Relaxed structures from a DFT study of the (41-52) twin boundary in hcp Ru

They can include metastable forms and reference structures, such as a clean host or a free molecule. Learned potentials proposed many of the starting structures, and made any amorphous part.

One form of the boundary (Ru96), relaxed in r2SCAN:
96
Lattice="6.8859 0 0 2.6711 7.8878 0 0 0 24.5561" pbc="T T T"
Ru 5.969 3.436 0.233
Ru 5.721 6.069 0.22
Ru 8.094 5.014 0.771
Ru 7.837 7.654 0.79
Ru 7.296 1.372 1.212
Ru 3.341 6.643 1.22
Ru 2.769 0.32 1.772
Ru 2.531 2.942 1.791
Ru 4.922 1.958 2.231
Ru 4.654 4.581 2.238
Ru 6.999 3.497 2.703
Ru 6.717 6.141 2.73
Ru 2.309 5.148 3.163
Ru 8.915 7.798 3.233
Ru 1.415 1.436 3.765
Ru 4.374 6.691 3.828
Ru 3.849 0.461 4.171
Ru 3.631 3.08 4.247
Ru 5.701 4.637 4.768
Ru 5.98 2.022 4.924
Ru 8.125 3.668 5.008
Ru 7.927 6.314 5.005
Ru 2.646 1.582 6.144
Ru 3.421 5.272 6.144
Ru 5.487 6.825 6.144
Ru 3.118 7.885 6.144
Ru 8.125 3.668 7.279
Ru 7.927 6.314 7.282
Ru 5.98 2.022 7.363
Ru 5.701 4.637 7.519
Ru 3.631 3.08 8.04
Ru 3.849 0.461 8.116
Ru 1.415 1.436 8.522
Ru 4.374 6.691 8.46
Ru 2.309 5.148 9.124
Ru 8.915 7.798 9.054
Ru 6.999 3.497 9.584
Ru 6.717 6.141 9.557
Ru 4.654 4.581 10.049
Ru 4.922 1.958 10.056
Ru 2.769 0.32 10.515
Ru 2.531 2.942 10.497
Ru 7.296 1.372 11.075
Ru 3.341 6.643 11.067
Ru 8.094 5.014 11.516
Ru 7.837 7.654 11.497
Ru 5.969 3.436 12.054
Ru 5.721 6.069 12.067
Ru 3.836 1.818 12.498
Ru 3.588 4.452 12.511
Ru 1.463 2.874 13.049
Ru 1.721 0.234 13.068
Ru 6.217 1.244 13.498
Ru 2.261 6.516 13.49
Ru 6.788 7.568 14.05
Ru 7.026 4.946 14.069
Ru 4.903 3.307 14.516
Ru 4.635 5.93 14.509
Ru 2.84 1.747 15.008
Ru 2.558 4.391 14.981
Ru 7.248 2.74 15.441
Ru 0.642 0.09 15.511
Ru 8.142 6.451 16.043
Ru 5.184 1.197 16.106
Ru 5.708 7.427 16.449
Ru 5.926 4.808 16.525
Ru 3.856 3.251 17.046
Ru 3.578 5.866 17.202
Ru 1.631 1.574 17.283
Ru 1.432 4.22 17.286
Ru 6.439 0.003 18.422
Ru 4.071 1.063 18.422
Ru 6.136 2.616 18.422
Ru 6.912 6.306 18.422
Ru 1.631 1.574 19.56
Ru 1.432 4.22 19.557
Ru 3.578 5.866 19.641
Ru 3.856 3.251 19.797
Ru 5.926 4.808 20.318
Ru 5.708 7.427 20.394
Ru 5.184 1.197 20.738
Ru 8.142 6.451 20.8
Ru 0.642 0.09 21.332
Ru 7.248 2.74 21.402
Ru 2.84 1.747 21.835
Ru 2.558 4.391 21.862
Ru 4.903 3.307 22.327
Ru 4.635 5.93 22.334
Ru 7.026 4.946 22.775
Ru 6.788 7.568 22.794
Ru 6.217 1.244 23.345
Ru 2.261 6.516 23.353
Ru 1.721 0.234 23.775
Ru 1.463 2.874 23.794
Ru 3.836 1.818 24.345
Ru 3.588 4.452 24.332

One form of the boundary (Ru202), relaxed in r2SCAN:
202
Lattice="11.1007 -7.8878 0 2.6711 7.8878 0 0 0 25.7317" pbc="T T T"
Ru 9.642 -4.523 0.304
Ru 9.374 -1.884 0.315
Ru 5.436 3.379 0.299
Ru 5.178 6.021 0.297
Ru 4.894 -2.914 0.811
Ru 11.774 -2.909 0.822
Ru 4.645 -0.285 0.828
Ru 11.524 -0.287 0.827
Ru 10.971 -6.578 1.301
Ru 7.012 -1.322 1.331
Ru 6.76 1.322 1.295
Ru 2.801 6.578 1.325
Ru 2.248 0.287 1.799
Ru 9.127 0.285 1.798
Ru 1.998 2.909 1.804
Ru 8.878 2.914 1.815
Ru 8.594 -6.021 2.329
Ru 8.336 -3.379 2.327
Ru 4.398 1.884 2.311
Ru 4.13 4.523 2.322
Ru 10.716 -4.399 2.785
Ru 3.583 -1.776 2.792
Ru 10.445 -1.777 2.784
Ru 6.515 3.501 2.783
Ru 5.951 -2.824 3.331
Ru 12.801 -2.825 3.267
Ru 5.712 -0.192 3.331
Ru 12.579 -0.204 3.338
Ru 8.092 -1.189 3.792
Ru 0.935 1.432 3.814
Ru 7.83 1.434 3.804
Ru 3.88 6.7 3.8
Ru 7.216 -4.888 4.311
Ru 3.312 0.37 4.258
Ru 10.161 0.356 4.273
Ru 3.002 2.998 4.267
Ru 9.681 -5.899 4.734
Ru 5.482 2 4.724
Ru 9.401 -3.246 4.798
Ru 5.201 4.623 4.77
Ru 4.626 -1.698 5.311
Ru 11.444 -1.693 5.306
Ru 11.745 -4.333 5.377
Ru 7.545 3.561 5.413
Ru 2.69 5.187 5.645
Ru 7.03 -2.686 5.749
Ru 6.817 -0.059 5.812
Ru 13.675 -0.064 5.812
Ru 2 1.522 6.336
Ru 2.383 -1.005 6.36
Ru 8.869 1.496 6.355
Ru 9.136 -1.135 6.532
Ru 4.188 3.118 6.546
Ru 8.433 -4.731 6.593
Ru 4.444 0.513 6.597
Ru 11.288 0.515 6.592
Ru 10.767 -5.835 7.746
Ru 6.029 -4.216 7.746
Ru 10.442 -3.214 7.746
Ru 5.89 -1.555 7.746
Ru 12.589 -1.549 7.746
Ru 6.596 2.158 7.746
Ru 1.733 3.689 7.746
Ru 6.393 4.866 7.746
Ru 3.855 5.295 7.746
Ru 8.433 -4.731 8.899
Ru 4.444 0.513 8.895
Ru 11.288 0.515 8.9
Ru 4.188 3.118 8.946
Ru 9.136 -1.135 8.96
Ru 2.383 -1.005 9.132
Ru 8.869 1.496 9.137
Ru 2 1.522 9.156
Ru 7.03 -2.686 9.743
Ru 6.817 -0.059 9.679
Ru 13.675 -0.064 9.68
Ru 2.69 5.187 9.846
Ru 11.745 -4.333 10.115
Ru 7.545 3.561 10.079
Ru 4.626 -1.698 10.18
Ru 11.444 -1.693 10.186
Ru 9.401 -3.246 10.694
Ru 5.201 4.623 10.722
Ru 9.681 -5.899 10.757
Ru 5.482 2 10.768
Ru 7.216 -4.888 11.181
Ru 3.312 0.37 11.233
Ru 10.161 0.356 11.219
Ru 3.002 2.998 11.225
Ru 8.092 -1.189 11.7
Ru 0.935 1.432 11.678
Ru 7.83 1.434 11.688
Ru 3.88 6.7 11.692
Ru 5.951 -2.824 12.161
Ru 12.801 -2.825 12.225
Ru 5.712 -0.192 12.161
Ru 12.579 -0.204 12.154
Ru 10.716 -4.399 12.707
Ru 3.583 -1.776 12.7
Ru 10.445 -1.777 12.708
Ru 6.515 3.501 12.709
Ru 8.594 -6.021 13.163
Ru 8.336 -3.379 13.165
Ru 4.398 1.884 13.181
Ru 4.13 4.523 13.17
Ru 2.248 0.287 13.692
Ru 9.127 0.285 13.694
Ru 1.998 2.909 13.688
Ru 8.878 2.914 13.677
Ru 10.971 -6.578 14.191
Ru 7.012 -1.322 14.161
Ru 6.76 1.322 14.197
Ru 2.801 6.578 14.167
Ru 4.894 -2.914 14.681
Ru 11.774 -2.909 14.669
Ru 4.645 -0.285 14.664
Ru 11.524 -0.287 14.665
Ru 9.642 -4.523 15.188
Ru 9.374 -1.884 15.177
Ru 5.436 3.379 15.192
Ru 5.178 6.021 15.195
Ru 7.257 -3.501 15.649
Ru 3.327 1.777 15.65
Ru 10.189 1.776 15.658
Ru 3.056 4.399 15.651
Ru 0.971 2.825 16.133
Ru 1.193 0.204 16.204
Ru 8.06 0.192 16.197
Ru 7.821 2.824 16.197
Ru 9.892 -6.7 16.666
Ru 5.942 -1.434 16.67
Ru 12.837 -1.432 16.68
Ru 5.68 1.189 16.658
Ru 10.77 -2.998 17.133
Ru 3.611 -0.356 17.139
Ru 10.459 -0.37 17.124
Ru 6.556 4.888 17.177
Ru 8.57 -4.623 17.636
Ru 8.29 -2 17.589
Ru 4.09 5.899 17.6
Ru 4.37 3.246 17.664
Ru 2.328 1.693 18.172
Ru 9.146 1.698 18.177
Ru 2.027 4.333 18.243
Ru 6.227 -3.561 18.279
Ru 11.082 -5.187 18.511
Ru 6.742 2.686 18.614
Ru 0.097 0.064 18.678
Ru 6.955 0.059 18.678
Ru 4.903 -1.496 19.221
Ru 11.772 -1.522 19.202
Ru 11.389 1.005 19.226
Ru 9.584 -3.118 19.412
Ru 4.636 1.135 19.398
Ru 2.484 -0.515 19.458
Ru 9.328 -0.513 19.462
Ru 5.339 4.731 19.459
Ru 9.917 -5.295 20.612
Ru 7.379 -4.866 20.612
Ru 12.039 -3.689 20.612
Ru 7.176 -2.158 20.612
Ru 1.183 1.549 20.612
Ru 7.882 1.555 20.612
Ru 3.329 3.214 20.612
Ru 7.743 4.216 20.612
Ru 3.005 5.835 20.612
Ru 9.584 -3.118 21.812
Ru 2.484 -0.515 21.766
Ru 9.328 -0.513 21.761
Ru 4.636 1.135 21.825
Ru 5.339 4.731 21.765
Ru 4.903 -1.496 22.003
Ru 11.772 -1.522 22.022
Ru 11.389 1.005 21.997
Ru 0.097 0.064 22.545
Ru 6.955 0.059 22.545
Ru 6.742 2.686 22.609
Ru 11.082 -5.187 22.712
Ru 6.227 -3.561 22.945
Ru 9.146 1.698 23.046
Ru 2.027 4.333 22.98
Ru 2.328 1.693 23.051
Ru 8.57 -4.623 23.588
Ru 8.29 -2 23.634
Ru 4.37 3.246 23.56
Ru 4.09 5.899 23.623
Ru 6.556 4.888 24.047
Ru 10.77 -2.998 24.091
Ru 3.611 -0.356 24.085
Ru 10.459 -0.37 24.099
Ru 12.837 -1.432 24.544
Ru 9.892 -6.7 24.558
Ru 5.942 -1.434 24.553
Ru 5.68 1.189 24.566
Ru 1.193 0.204 25.02
Ru 8.06 0.192 25.027
Ru 7.821 2.824 25.027
Ru 0.971 2.825 25.091
Ru 7.257 -3.501 25.575
Ru 3.327 1.777 25.573
Ru 10.189 1.776 25.566
Ru 3.056 4.399 25.573

One form of the boundary (Ru98), relaxed in r2SCAN:
98
Lattice="6.8859 0 0 2.6711 7.8878 0 0 0 24.9274" pbc="T T T"
Ru 3.306 1.072 0.157
Ru 3.048 3.722 0.188
Ru 5.436 2.701 0.619
Ru 5.159 5.32 0.611
Ru 7.513 4.259 1.107
Ru 7.294 6.887 1.184
Ru 6.75 0.646 1.662
Ru 2.802 5.911 1.656
Ru 1.919 2.204 2.128
Ru 4.902 7.465 2.111
Ru 4.39 1.198 2.555
Ru 4.118 3.829 2.611
Ru 6.189 5.406 3.132
Ru 6.449 2.769 3.268
Ru 1.626 4.394 3.503
Ru 8.406 7.044 3.669
Ru 0.929 0.728 4.208
Ru 3.981 6.089 4.259
Ru 3.15 2.313 4.413
Ru 6.05 7.6 4.466
Ru 7.636 2.871 5.632
Ru 2.808 4.484 5.6
Ru 7.355 5.549 5.632
Ru 5.5 1.283 5.702
Ru 5.284 3.969 5.856
Ru 3.13 2.307 6.84
Ru 6.035 7.591 6.801
Ru 0.94 0.717 7.065
Ru 3.964 6.072 7.07
Ru 8.41 7.04 7.6
Ru 1.693 4.395 7.752
Ru 6.501 2.773 8.03
Ru 6.227 5.395 8.131
Ru 4.166 3.808 8.623
Ru 4.42 1.189 8.687
Ru 1.962 2.199 9.144
Ru 4.935 7.459 9.164
Ru 6.785 0.632 9.608
Ru 2.834 5.899 9.61
Ru 7.334 6.891 10.086
Ru 7.548 4.261 10.154
Ru 5.468 2.69 10.634
Ru 5.195 5.315 10.652
Ru 3.335 1.072 11.109
Ru 3.077 3.714 11.08
Ru 3.871 7.376 11.632
Ru 0.947 2.11 11.657
Ru 5.718 0.505 12.102
Ru 8.643 5.773 12.077
Ru 6.251 6.816 12.621
Ru 6.509 4.166 12.652
Ru 4.398 2.568 13.075
Ru 4.121 5.187 13.082
Ru 2.264 1.001 13.647
Ru 2.044 3.629 13.57
Ru 6.755 1.976 14.119
Ru 2.807 7.242 14.126
Ru 4.655 0.423 14.574
Ru 7.638 5.684 14.592
Ru 5.167 6.69 15.019
Ru 5.439 4.059 15.074
Ru 3.368 2.482 15.596
Ru 3.108 5.119 15.731
Ru 7.931 3.493 15.967
Ru 1.151 0.844 16.132
Ru 5.576 1.799 16.722
Ru 8.629 7.16 16.672
Ru 3.507 0.288 16.929
Ru 6.408 5.574 16.877
Ru 2.202 2.339 18.095
Ru 6.749 3.404 18.064
Ru 1.921 5.017 18.096
Ru 4.057 6.604 18.166
Ru 4.273 3.919 18.32
Ru 3.522 0.297 19.265
Ru 6.428 5.581 19.304
Ru 5.593 1.816 19.533
Ru 8.617 7.171 19.529
Ru 1.147 0.848 20.064
Ru 7.864 3.493 20.216
Ru 3.056 5.115 20.494
Ru 3.33 2.493 20.594
Ru 5.391 4.08 21.087
Ru 5.137 6.699 21.151
Ru 4.622 0.429 21.627
Ru 7.595 5.689 21.608
Ru 6.723 1.989 22.073
Ru 2.773 7.256 22.072
Ru 2.223 0.997 22.549
Ru 2.009 3.627 22.618
Ru 4.362 2.573 23.116
Ru 4.089 5.197 23.098
Ru 6.48 4.174 23.544
Ru 6.222 6.815 23.573
Ru 5.686 0.512 24.096
Ru 8.61 5.778 24.121
Ru 0.914 2.114 24.541
Ru 3.839 7.383 24.565

One form of the boundary (Ru96), relaxed in r2SCAN:
96
Lattice="6.8859 0 0 2.6711 7.8878 0 0 0 24.5833" pbc="T T T"
Ru 3.164 4.92 0.22
Ru 3.463 2.309 0.265
Ru 5.573 3.925 0.657
Ru 5.325 6.534 0.734
Ru 4.757 0.24 1.264
Ru 7.7 5.475 1.299
Ru 6.877 1.852 1.675
Ru 2.928 7.141 1.707
Ru 2.335 0.779 2.233
Ru 2.133 3.431 2.251
Ru 4.266 5.092 2.559
Ru 4.511 2.475 2.76
Ru 6.66 3.884 3.198
Ru 6.361 6.55 3.287
Ru 5.956 0.416 3.647
Ru 1.892 5.585 3.782
Ru 4.035 7.239 4.322
Ru 3.54 0.883 4.429
Ru 4.876 4.827 4.843
Ru 2.699 3.295 4.95
Ru 0.556 1.641 5.49
Ru 7.291 4.36 5.625
Ru 5.025 2.606 5.985
Ru 7.996 7.828 6.074
Ru 5.846 6.419 6.512
Ru 2.93 1.148 6.713
Ru 3.671 4.722 7.039
Ru 3.468 7.375 7.021
Ru 1.592 3.197 7.565
Ru 8.212 5.796 7.597
Ru 6.365 1.531 7.973
Ru 6.093 4.184 8.008
Ru 3.989 2.59 8.538
Ru 6.909 7.869 8.615
Ru 4.798 6.253 9.007
Ru 1.828 0.976 9.052
Ru 2.665 4.648 9.553
Ru 9.311 7.288 9.55
Ru 7.422 3.049 10.017
Ru 7.168 5.674 10.007
Ru 5.312 1.47 10.534
Ru 5.055 4.109 10.541
Ru 2.91 2.474 11.029
Ru 5.838 7.723 11.022
Ru 0.799 0.894 11.546
Ru 3.725 6.158 11.556
Ru 1.582 4.544 12.013
Ru 8.227 7.184 12.01
Ru 6.393 2.968 12.512
Ru 6.094 5.578 12.557
Ru 3.984 3.963 12.948
Ru 4.232 1.354 13.025
Ru 1.857 2.413 13.591
Ru 4.8 7.648 13.556
Ru 6.629 0.747 13.999
Ru 2.68 6.036 13.967
Ru 7.424 4.456 14.543
Ru 7.222 7.109 14.524
Ru 5.291 2.796 14.851
Ru 5.047 5.413 15.052
Ru 2.897 4.004 15.49
Ru 3.196 1.338 15.578
Ru 3.601 7.472 15.939
Ru 0.779 2.303 16.074
Ru 5.522 0.649 16.614
Ru 6.017 7.005 16.721
Ru 4.681 3.061 17.135
Ru 6.858 4.593 17.242
Ru 2.115 6.247 17.781
Ru 2.266 3.528 17.916
Ru 4.532 5.282 18.277
Ru 1.561 0.06 18.365
Ru 3.711 1.469 18.804
Ru 6.627 6.74 19.004
Ru 6.089 0.512 19.313
Ru 5.886 3.165 19.331
Ru 1.345 2.092 19.889
Ru 7.965 4.691 19.857
Ru 3.465 3.704 20.3
Ru 3.192 6.357 20.264
Ru 5.568 5.298 20.83
Ru 2.648 0.019 20.907
Ru 4.759 1.635 21.298
Ru 7.729 6.912 21.344
Ru 0.246 0.6 21.842
Ru 6.892 3.24 21.845
Ru 2.389 2.214 22.299
Ru 2.135 4.838 22.309
Ru 4.502 3.779 22.833
Ru 4.245 6.418 22.826
Ru 3.719 0.165 23.314
Ru 6.647 5.414 23.321
Ru 5.832 1.73 23.848
Ru 8.758 6.993 23.838
Ru 1.33 0.704 24.302
Ru 7.976 3.344 24.305

The cleaved cell (Ru96, net moment 0.3 μB), relaxed in r2SCAN:
96
Lattice="6.8859 0 0 2.6711 7.8878 0 0 0 37.5561" pbc="T T F"
Ru 1.22 3.532 6.865
Ru 5.965 2.034 7.296
Ru 5.698 4.643 7.291
Ru 3.654 3.116 7.71
Ru 3.844 0.455 7.763
Ru 1.456 1.43 8.19
Ru 4.407 6.728 8.219
Ru 2.259 5.132 8.65
Ru 8.927 7.715 8.684
Ru 7.018 3.535 9.16
Ru 6.772 6.141 9.171
Ru 4.907 1.919 9.645
Ru 4.639 4.544 9.664
Ru 2.792 0.323 10.133
Ru 2.524 2.943 10.128
Ru 7.29 1.342 10.647
Ru 3.345 6.607 10.669
Ru 8.105 5.013 11.139
Ru 7.85 7.63 11.126
Ru 5.977 3.413 11.672
Ru 5.735 6.054 11.663
Ru 3.849 1.809 12.146
Ru 3.597 4.441 12.133
Ru 1.73 0.219 12.674
Ru 1.468 2.861 12.658
Ru 6.23 1.229 13.119
Ru 2.273 6.503 13.117
Ru 7.037 4.925 13.673
Ru 6.798 7.551 13.664
Ru 4.912 3.29 14.133
Ru 4.65 5.913 14.127
Ru 2.846 1.728 14.623
Ru 2.571 4.371 14.599
Ru 0.653 0.073 15.124
Ru 7.259 2.72 15.056
Ru 5.19 1.177 15.713
Ru 8.155 6.43 15.658
Ru 5.94 4.79 16.141
Ru 5.721 7.407 16.064
Ru 3.868 3.229 16.661
Ru 3.591 5.846 16.807
Ru 1.646 1.555 16.897
Ru 1.445 4.201 16.9
Ru 4.087 1.039 18.033
Ru 6.153 2.597 18.031
Ru 6.927 6.285 18.034
Ru 9.123 7.859 18.03
Ru 1.646 1.553 19.171
Ru 1.444 4.198 19.17
Ru 3.588 5.843 19.256
Ru 3.866 3.228 19.411
Ru 5.937 4.789 19.928
Ru 5.721 7.407 20.003
Ru 5.195 1.175 20.351
Ru 8.155 6.427 20.412
Ru 0.655 0.067 20.94
Ru 7.257 2.719 21.008
Ru 2.85 1.725 21.445
Ru 2.571 4.369 21.474
Ru 4.915 3.288 21.934
Ru 4.644 5.912 21.941
Ru 7.035 4.922 22.393
Ru 6.794 7.545 22.405
Ru 6.226 1.225 22.948
Ru 2.27 6.499 22.956
Ru 1.722 0.211 23.396
Ru 1.469 2.85 23.405
Ru 3.85 1.804 23.932
Ru 3.601 4.438 23.938
Ru 5.979 3.413 24.407
Ru 5.725 6.042 24.39
Ru 8.097 5.01 24.913
Ru 7.838 7.64 24.939
Ru 7.296 1.352 25.4
Ru 3.338 6.613 25.399
Ru 2.784 0.312 25.891
Ru 2.544 2.953 25.928
Ru 4.927 1.92 26.415
Ru 4.67 4.541 26.414
Ru 7.043 3.507 26.89
Ru 6.766 6.127 26.918
Ru 2.278 5.117 27.417
Ru 8.895 7.737 27.42
Ru 1.448 1.447 27.894
Ru 4.389 6.712 27.918
Ru 3.828 0.441 28.393
Ru 3.589 3.049 28.385
Ru 5.955 2.033 28.911
Ru 5.738 4.617 28.873
Ru 8.107 3.629 29.339
Ru 7.828 6.222 29.363
Ru 3.323 5.253 29.8
Ru 0.465 0.022 29.852
Ru 2.518 1.55 30.267
Ru 5.449 6.826 30.259
Ru 4.92 0.432 30.691

The cleaved cell (Ru96, net moment 2.9 μB), relaxed in r2SCAN:
96
Lattice="6.8859 0 0 2.6711 7.8878 0 0 0 37.5561" pbc="T T F"
Ru 2.444 1.575 7.057
Ru 5.466 6.806 7.076
Ru 3.319 5.292 7.506
Ru 3.121 7.869 7.544
Ru 8.1 3.677 7.979
Ru 7.881 6.29 7.952
Ru 5.96 2.058 8.452
Ru 5.718 4.625 8.452
Ru 3.835 0.488 8.903
Ru 3.606 3.078 8.917
Ru 1.457 1.47 9.416
Ru 4.388 6.737 9.396
Ru 2.269 5.145 9.89
Ru 8.88 7.763 9.904
Ru 7.034 3.522 10.398
Ru 6.77 6.158 10.378
Ru 4.918 1.939 10.899
Ru 4.653 4.576 10.904
Ru 2.787 0.342 11.394
Ru 2.533 2.979 11.387
Ru 7.292 1.382 11.917
Ru 3.328 6.641 11.917
Ru 8.089 5.039 12.397
Ru 7.832 7.665 12.381
Ru 5.976 3.442 12.906
Ru 5.718 6.074 12.914
Ru 3.842 1.832 13.382
Ru 3.594 4.464 13.372
Ru 1.72 0.241 13.914
Ru 1.463 2.88 13.904
Ru 6.221 1.254 14.364
Ru 2.264 6.527 14.355
Ru 7.029 4.95 14.914
Ru 6.788 7.573 14.907
Ru 4.908 3.316 15.375
Ru 4.641 5.94 15.366
Ru 2.564 4.4 15.84
Ru 2.845 1.752 15.866
Ru 7.251 2.747 16.302
Ru 0.648 0.096 16.37
Ru 8.148 6.455 16.9
Ru 5.188 1.202 16.958
Ru 5.715 7.432 17.309
Ru 5.931 4.817 17.381
Ru 3.861 3.253 17.901
Ru 1.639 1.582 18.139
Ru 1.438 4.225 18.141
Ru 3.584 5.87 18.051
Ru 4.085 1.063 19.277
Ru 6.151 2.62 19.275
Ru 6.925 6.307 19.278
Ru 9.121 7.884 19.277
Ru 1.643 1.571 20.415
Ru 1.444 4.218 20.412
Ru 3.586 5.863 20.5
Ru 3.865 3.248 20.654
Ru 5.936 4.807 21.169
Ru 5.718 7.424 21.246
Ru 5.192 1.197 21.596
Ru 8.152 6.447 21.658
Ru 0.653 0.087 22.187
Ru 7.258 2.739 22.255
Ru 2.845 1.743 22.688
Ru 2.568 4.387 22.717
Ru 4.91 3.306 23.18
Ru 4.646 5.928 23.181
Ru 7.037 4.944 23.638
Ru 6.799 7.567 23.651
Ru 6.228 1.247 24.199
Ru 2.271 6.519 24.198
Ru 1.73 0.232 24.632
Ru 1.467 2.874 24.649
Ru 3.849 1.826 25.175
Ru 3.598 4.457 25.18
Ru 5.976 3.435 25.642
Ru 5.724 6.065 25.628
Ru 8.099 5.023 26.166
Ru 7.843 7.659 26.18
Ru 7.3 1.371 26.65
Ru 3.347 6.621 26.66
Ru 2.79 0.315 27.167
Ru 2.531 2.95 27.193
Ru 4.916 1.934 27.672
Ru 4.639 4.557 27.656
Ru 6.776 6.15 28.148
Ru 7.035 3.53 28.162
Ru 2.27 5.168 28.657
Ru 8.923 7.756 28.651
Ru 1.474 1.42 29.108
Ru 4.39 6.739 29.11
Ru 3.861 0.468 29.58
Ru 3.641 3.082 29.607
Ru 5.767 4.658 30.015
Ru 5.967 2.084 30.06
Ru 1.223 3.603 30.489
Ru 7.768 6.249 30.499
